Relaxed structures: Fm-3m Pt(111) on R-3c Ba3W2O9(01-12)

11 cells of Pt(111) on 1 of Ba3W2O9(01-12), with [2-31] along [01-1-1]; the film is strained by +3.6% and −1.7% in the plane and −1.1% along its normal. The learned potential PET-MAD placed the film on the substrate, for up to three pairs of terminations. DFT then relaxed up to 6 Å on each side of the interface, with the rest of the substrate held and the rest of the film rigid, and the same atoms of each slab alone.

The interface (Ba24O72Pt66W16), relaxed in r2SCAN+rVV10:
178
Lattice="7.4355 0 0 0 10.1004 0 0 0 48" pbc="T T F"
O 0.381 1.061 6.616
O 4.097 3.995 6.614
O 5.286 6.638 7.421
O 1.572 8.513 7.42
Ba 5.264 1.65 7.612
Ba 1.543 3.405 7.611
W 0.996 0.012 7.945
W 4.714 5.038 7.947
O 2.638 0.845 8.208
O 6.358 4.207 8.207
O 2.86 5.703 8.402
O 6.577 9.451 8.4
Ba 0.081 6.855 9.176
Ba 3.799 8.298 9.175
O 0.157 1.526 9.271
O 3.875 3.525 9.267
O 4.876 5.76 9.946
O 1.159 9.39 9.947
O 5.101 0.82 10.121
O 1.382 4.233 10.119
W 6.721 0.026 10.375
W 3.002 5.028 10.375
O 2.516 6.691 10.932
O 6.231 8.463 10.929
Ba 2.436 1.629 10.979
Ba 6.155 3.424 10.979
O 7.344 0.786 11.89
O 3.624 4.264 11.889
O 7.287 5.863 12.029
O 3.57 9.287 12.029
O 4.693 1.64 12.918
O 0.975 3.41 12.918
Ba 4.75 6.717 12.878
Ba 1.032 8.433 12.878
W 4.206 0 13.52
W 0.488 5.05 13.52
O 2.079 5.877 13.791
O 5.797 9.274 13.791
O 2.296 0.737 13.877
O 6.014 4.313 13.877
Ba 7.015 1.716 14.669
Ba 3.297 3.334 14.669
O 7.015 6.524 14.669
O 3.297 8.627 14.669
O 4.298 0.737 15.461
O 0.58 4.313 15.461
O 4.515 5.877 15.547
O 0.797 9.274 15.547
W 2.388 0 15.818
W 6.106 5.05 15.818
O 1.901 1.64 16.42
O 5.619 3.41 16.42
Ba 1.844 6.717 16.46
Ba 5.562 8.433 16.46
O 6.742 5.863 17.309
O 3.025 9.287 17.309
O 6.712 0.813 17.456
O 2.994 4.237 17.456
Ba 4.175 1.667 18.304
Ba 0.457 3.383 18.304
O 4.117 6.69 18.344
O 0.4 8.461 18.344
W 7.348 0 18.947
W 3.63 5.05 18.947
O 1.504 0.827 19.218
O 5.222 4.223 19.218
O 1.721 5.787 19.304
O 5.439 9.364 19.304
O 6.439 1.474 20.096
O 2.722 3.576 20.096
Ba 6.439 6.766 20.096
Ba 2.722 8.384 20.096
O 3.723 5.787 20.888
O 0.005 9.364 20.888
O 3.94 0.827 20.974
O 0.222 4.223 20.974
W 5.531 0 21.244
W 1.813 5.05 21.244
O 1.326 6.69 21.847
O 5.044 8.461 21.847
Ba 1.269 1.667 21.887
Ba 4.986 3.383 21.887
O 6.16 0.816 22.733
O 2.446 4.235 22.733
O 6.096 5.842 22.88
O 2.387 9.303 22.879
O 3.493 1.634 23.805
O 7.209 3.419 23.802
Ba 3.592 6.693 23.761
Ba 7.301 8.465 23.755
W 6.767 5.086 24.381
W 3.038 10.07 24.381
O 0.945 5.869 24.602
O 4.648 9.288 24.623
O 1.104 0.736 24.768
O 4.828 4.319 24.802
Ba 5.88 1.781 25.537
Ba 2.176 3.286 25.548
O 5.869 6.549 25.493
O 2.138 8.616 25.505
O 3.118 0.714 26.309
O 6.87 4.363 26.303
O 3.382 5.858 26.509
O 7.073 9.309 26.471
W 1.238 0.08 26.713
W 4.992 5 26.732
Ba 0.781 6.708 27.215
O 0.668 1.657 27.276
O 4.462 3.423 27.336
Ba 4.491 8.492 27.258
O 5.662 6.017 28.121
O 1.863 9.182 28.131
Pt 4.367 0.286 30.234
Pt 7.036 1.198 30.214
Pt 2.314 2.109 30.237
Pt 4.984 2.982 30.204
Pt 0.306 3.926 30.221
Pt 2.967 4.842 30.237
Pt 5.681 5.748 30.185
Pt 1.638 9.432 30.19
Pt 0.966 6.675 30.328
Pt 3.665 7.599 30.321
Pt 6.368 8.546 30.257
Pt 6.109 4.223 32.423
Pt 2.735 0.532 32.459
Pt 5.462 1.47 32.499
Pt 0.718 2.389 32.489
Pt 3.418 3.284 32.492
Pt 1.386 5.116 32.522
Pt 4.087 6.041 32.5
Pt 6.769 6.959 32.493
Pt 2.062 7.89 32.528
Pt 4.784 8.826 32.506
Pt 0.071 9.739 32.46
Pt 1.15 0.827 34.69
Pt 3.855 1.73 34.692
Pt 6.56 2.678 34.688
Pt 1.833 3.574 34.703
Pt 4.532 4.49 34.682
Pt 7.217 5.404 34.692
Pt 2.499 6.332 34.718
Pt 5.197 7.255 34.702
Pt 0.461 8.171 34.694
Pt 3.179 9.099 34.693
Pt 5.899 10.018 34.691
Pt 4.283 0.19 36.9
Pt 6.987 1.108 36.9
Pt 2.256 2.026 36.9
Pt 4.959 2.945 36.9
Pt 0.228 3.863 36.9
Pt 2.931 4.781 36.9
Pt 5.635 5.699 36.9
Pt 0.904 6.618 36.9
Pt 3.607 7.536 36.9
Pt 6.311 8.454 36.9
Pt 1.579 9.372 36.9
Pt 2.696 0.479 39.12
Pt 5.4 1.397 39.12
Pt 0.668 2.315 39.12
Pt 3.372 3.234 39.12
Pt 6.076 4.152 39.12
Pt 1.344 5.07 39.12
Pt 4.048 5.988 39.12
Pt 6.752 6.907 39.12
Pt 2.02 7.825 39.12
Pt 4.724 8.743 39.12
Pt 7.428 9.661 39.12
Pt 1.114 0.774 41.38
Pt 3.818 1.692 41.38
Pt 6.522 2.61 41.38
Pt 1.79 3.529 41.38
Pt 4.494 4.447 41.38
Pt 7.197 5.365 41.38
Pt 2.466 6.283 41.38
Pt 5.17 7.202 41.38
Pt 0.438 8.12 41.38
Pt 3.142 9.038 41.38
Pt 5.846 9.956 41.38

The strained slab of Fm-3m Pt(111) alone (Pt66), relaxed in r2SCAN+rVV10:
66
Lattice="7.4355 0 0 0 10.1004 0 0 0 25.6" pbc="T T F"
Pt 4.313 0.289 7.261
Pt 7.018 1.209 7.261
Pt 2.287 2.127 7.26
Pt 4.989 3.044 7.26
Pt 0.258 3.963 7.261
Pt 2.963 4.882 7.26
Pt 5.666 5.799 7.261
Pt 0.934 6.717 7.261
Pt 3.638 7.636 7.261
Pt 6.342 8.555 7.261
Pt 1.61 9.472 7.261
Pt 2.718 0.563 9.505
Pt 5.422 1.481 9.505
Pt 0.69 2.4 9.505
Pt 3.394 3.318 9.505
Pt 6.097 4.236 9.505
Pt 1.366 5.154 9.505
Pt 4.07 6.073 9.505
Pt 6.773 6.991 9.505
Pt 2.042 7.909 9.505
Pt 4.746 8.827 9.505
Pt 0.014 9.746 9.505
Pt 1.125 0.84 11.706
Pt 3.829 1.758 11.706
Pt 6.532 2.676 11.706
Pt 1.801 3.595 11.706
Pt 4.505 4.513 11.706
Pt 7.208 5.431 11.706
Pt 2.476 6.349 11.706
Pt 5.18 7.268 11.706
Pt 0.448 8.186 11.706
Pt 3.152 9.104 11.706
Pt 5.856 10.022 11.706
Pt 4.26 0.198 13.91
Pt 6.964 1.117 13.91
Pt 2.232 2.035 13.91
Pt 4.936 2.953 13.91
Pt 0.204 3.871 13.91
Pt 2.908 4.79 13.91
Pt 5.612 5.708 13.91
Pt 0.88 6.626 13.91
Pt 3.584 7.544 13.91
Pt 6.288 8.462 13.91
Pt 1.556 9.381 13.91
Pt 2.673 0.487 16.13
Pt 5.377 1.406 16.13
Pt 0.645 2.324 16.13
Pt 3.349 3.242 16.13
Pt 6.053 4.16 16.13
Pt 1.321 5.078 16.13
Pt 4.025 5.997 16.13
Pt 6.728 6.915 16.13
Pt 1.997 7.833 16.13
Pt 4.701 8.751 16.13
Pt 7.404 9.669 16.13
Pt 1.09 0.782 18.39
Pt 3.794 1.701 18.39
Pt 6.498 2.619 18.39
Pt 1.766 3.537 18.39
Pt 4.47 4.455 18.39
Pt 7.174 5.373 18.39
Pt 2.442 6.292 18.39
Pt 5.146 7.21 18.39
Pt 0.414 8.128 18.39
Pt 3.118 9.046 18.39
Pt 5.822 9.965 18.39
